Relaxed structures: P42/mnm MgH2(110) on Pa-3 ZnSe2(110)

3 cells of MgH2(110) on 1 of ZnSe2(110), with [1-10] along [001]; the film is strained by −0.6% and −0.9% in the plane and +0.3% along its normal. The learned potential PET-MAD placed the film on the substrate, for up to three pairs of terminations. DFT then relaxed up to 6 Å on each side of the interface, with the rest of the substrate held and the rest of the film rigid, and the same atoms of each slab alone.

The interface (72 H, 36 Mg, 40 Se and 20 Zn atoms), relaxed in r2SCAN+rVV10:
168
Lattice="6.2798 0 0 0 8.881 0 0 0 56" pbc="T T F"
Se 5.268 6.658 7.466
Se 5.517 1.338 8.381
Se 0.806 3.151 8.451
Zn 3.226 6.68 8.805
Zn 3.244 2.303 8.958
Se 0.604 6.737 9.239
Se 3.87 4.518 9.851
Zn 6.217 0.055 10.533
Zn 0.167 4.402 10.62
Se 2.385 0.927 10.797
Se 3.82 7.939 10.848
Se 2.464 4.444 11.766
Se 5.613 2.226 11.976
Zn 3.14 2.22 12.959
Se 5.596 5.694 12.959
Zn 3.14 6.661 12.959
Se 0.683 7.627 12.959
Se 0.683 2.22 13.925
Se 3.823 0 14.213
Zn 0 0 15.179
Se 3.823 3.474 15.179
Zn 0 4.441 15.179
Se 2.457 5.407 15.179
Se 2.457 0 16.145
Se 5.596 6.661 16.433
Se 5.596 1.254 17.399
Zn 3.14 2.22 17.399
Se 0.683 3.187 17.399
Zn 3.14 6.661 17.399
Se 0.683 6.661 18.365
Se 3.823 4.441 18.653
Zn 0 0 19.619
Se 2.457 0.966 19.619
Zn 0 4.441 19.619
Se 3.823 7.915 19.619
Se 2.457 4.441 20.586
Se 5.596 2.22 20.873
Zn 3.14 2.22 21.84
Se 5.596 5.694 21.84
Zn 3.14 6.661 21.84
Se 0.683 7.627 21.84
Se 0.683 2.22 22.806
Se 3.823 0 23.094
Zn 0.077 0.012 24.041
Zn 6.236 4.443 23.966
Se 3.821 3.465 24.068
Se 2.47 5.405 24.077
Se 2.507 0.026 25.065
Se 5.611 6.753 25.267
Se 0.742 3.148 26.064
Zn 3.212 6.539 26.309
Se 5.608 1.281 26.378
Zn 3.282 2.365 26.51
Se 0.727 6.803 27.196
Zn 5.89 4.708 27.586
Se 3.569 4.482 27.8
Zn 6.246 8.878 28.492
Se 3.801 7.758 28.585
Se 2.585 0.923 28.707
H 5.595 2.759 29.305
Se 0.596 3.479 29.466
H 6.134 0.587 30.087
H 0.2 6.75 30.218
Mg 3.333 6.756 31.243
H 2.123 5.23 31.317
H 4.529 5.218 31.277
Mg 3.285 0.802 31.394
H 4.537 2.3 31.389
Mg 0.17 5.285 31.365
Mg 3.319 3.772 31.533
Mg 0.143 8.112 31.452
H 2.072 8.198 31.452
H 4.515 8.226 31.567
Mg 0.181 2.216 31.663
H 2.113 2.28 31.7
H 0.171 0.713 32.704
H 0.142 3.812 32.672
H 0.186 6.661 32.722
H 3.334 6.676 33.298
H 3.359 0.808 33.357
H 3.39 3.778 33.4
Mg 3.35 8.181 34.545
Mg 0.201 0.775 34.643
H 1.42 2.273 34.564
Mg 3.339 2.265 34.611
H 5.261 2.267 34.583
Mg 0.195 3.764 34.624
H 1.437 5.217 34.622
Mg 3.349 5.25 34.613
H 5.256 5.23 34.646
Mg 0.211 6.702 34.612
H 1.436 8.191 34.609
H 5.257 8.185 34.617
H 3.349 0.791 35.849
H 3.349 3.751 35.849
H 3.349 6.712 35.849
H 0.209 0.792 36.536
H 0.209 3.753 36.536
H 0.209 6.713 36.536
Mg 3.347 0.792 37.777
Mg 0.208 2.275 37.778
H 2.118 2.279 37.781
H 4.578 2.267 37.771
Mg 3.347 3.753 37.777
Mg 0.208 5.235 37.778
H 2.118 5.239 37.781
H 4.578 5.227 37.771
Mg 3.347 6.713 37.777
Mg 0.208 8.196 37.778
H 2.118 8.199 37.781
H 4.578 8.187 37.771
H 0.209 0.791 39.017
H 0.209 3.751 39.017
H 0.209 6.712 39.017
H 3.349 0.792 39.705
H 3.349 3.753 39.705
H 3.349 6.713 39.705
Mg 0.208 0.792 40.945
H 1.438 2.267 40.939
Mg 3.348 2.275 40.946
H 5.258 2.279 40.95
Mg 0.208 3.753 40.945
H 1.438 5.227 40.939
Mg 3.348 5.235 40.946
H 5.258 5.239 40.95
Mg 0.208 6.713 40.945
H 1.438 8.187 40.939
Mg 3.348 8.196 40.946
H 5.258 8.199 40.95
H 3.349 0.791 42.185
H 3.349 3.751 42.185
H 3.349 6.712 42.185
H 0.209 0.792 42.873
H 0.209 3.753 42.873
H 0.209 6.713 42.873
Mg 0.205 2.273 44.056
H 2.106 2.27 44.086
H 4.582 2.269 44.088
Mg 0.205 5.233 44.056
H 2.106 5.23 44.086
H 4.582 5.23 44.088
Mg 0.205 8.194 44.056
H 2.106 8.191 44.086
H 4.582 8.19 44.088
Mg 3.345 0.79 44.165
Mg 3.345 3.751 44.165
Mg 3.345 6.711 44.165
H 0.206 0.79 45.295
H 0.206 3.75 45.295
H 0.206 6.711 45.295
H 3.354 0.786 46.082
H 3.354 3.746 46.082
H 3.354 6.706 46.082
Mg 0.204 0.793 47.137
Mg 0.204 3.753 47.137
Mg 0.204 6.713 47.137
H 1.387 2.272 47.371
H 5.301 2.273 47.368
H 1.387 5.232 47.371
H 5.301 5.233 47.368
H 1.387 8.192 47.371
H 5.301 8.194 47.368
Mg 3.344 2.271 47.503
Mg 3.344 5.231 47.503
Mg 3.344 8.191 47.503
H 3.347 0.79 48.61
H 3.347 3.75 48.61
H 3.347 6.711 48.61

The strained slab of P42/mnm MgH2(110) alone (72 H and 36 Mg atoms), relaxed in r2SCAN+rVV10:
108
Lattice="6.2798 0 0 0 8.881 0 0 0 32" pbc="T T F"
H 0.211 0.799 6.748
H 0.219 3.76 6.748
H 0.211 6.721 6.748
Mg 0.217 2.28 7.859
Mg 0.217 5.24 7.859
Mg 0.217 8.2 7.86
H 2.177 2.279 7.962
H 4.538 2.281 7.969
H 2.177 5.241 7.961
H 4.538 5.239 7.969
H 2.178 8.201 7.961
H 4.539 8.2 7.97
Mg 3.359 0.8 8.213
Mg 3.356 3.76 8.213
Mg 3.358 6.721 8.212
H 0.224 0.8 9.266
H 0.227 3.76 9.266
H 0.225 6.721 9.266
H 3.356 0.8 10.055
H 3.356 3.76 10.056
H 3.356 6.721 10.055
Mg 0.22 0.801 11.191
Mg 0.221 3.761 11.19
Mg 0.22 6.721 11.191
H 1.458 2.281 11.252
Mg 3.36 2.281 11.307
H 5.262 2.281 11.251
H 1.458 5.241 11.252
Mg 3.36 5.241 11.307
H 5.262 5.241 11.251
H 1.458 8.202 11.252
Mg 3.36 8.201 11.307
H 5.262 8.202 11.251
H 3.362 0.801 12.487
H 3.362 3.761 12.487
H 3.362 6.721 12.487
H 0.222 0.802 13.175
H 0.222 3.762 13.175
H 0.222 6.723 13.175
Mg 3.361 0.802 14.415
Mg 0.222 2.285 14.416
H 2.132 2.288 14.42
H 4.591 2.276 14.409
Mg 3.361 3.762 14.415
Mg 0.222 5.245 14.416
H 2.132 5.249 14.42
H 4.591 5.237 14.409
Mg 3.361 6.723 14.415
Mg 0.222 8.205 14.416
H 2.132 8.209 14.42
H 4.591 8.197 14.409
H 0.222 0.801 15.655
H 0.222 3.761 15.655
H 0.222 6.721 15.655
H 3.362 0.802 16.343
H 3.362 3.762 16.343
H 3.362 6.723 16.343
Mg 0.221 0.802 17.584
H 1.451 2.276 17.578
Mg 3.362 2.285 17.584
H 5.272 2.288 17.588
Mg 0.221 3.762 17.584
H 1.451 5.237 17.578
Mg 3.362 5.245 17.584
H 5.272 5.249 17.588
Mg 0.221 6.723 17.584
H 1.451 8.197 17.578
Mg 3.362 8.205 17.584
H 5.272 8.209 17.588
H 3.362 0.801 18.823
H 3.362 3.761 18.823
H 3.362 6.721 18.823
H 0.222 0.802 19.511
H 0.222 3.762 19.511
H 0.222 6.723 19.511
Mg 0.218 2.283 20.694
H 2.119 2.28 20.724
H 4.595 2.279 20.726
Mg 0.218 5.243 20.694
H 2.119 5.24 20.724
H 4.595 5.239 20.726
Mg 0.218 8.203 20.694
H 2.119 8.2 20.724
H 4.595 8.2 20.726
Mg 3.358 0.8 20.803
Mg 3.358 3.76 20.803
Mg 3.358 6.721 20.803
H 0.219 0.8 21.934
H 0.219 3.76 21.934
H 0.219 6.72 21.934
H 3.367 0.795 22.721
H 3.367 3.756 22.721
H 3.367 6.716 22.721
Mg 0.218 0.802 23.775
Mg 0.218 3.763 23.775
Mg 0.218 6.723 23.775
H 1.4 2.281 24.009
H 5.314 2.283 24.006
H 1.4 5.242 24.009
H 5.314 5.243 24.006
H 1.4 8.202 24.009
H 5.314 8.203 24.006
Mg 3.358 2.28 24.141
Mg 3.358 5.241 24.141
Mg 3.358 8.201 24.141
H 3.36 0.8 25.248
H 3.36 3.76 25.248
H 3.36 6.72 25.248
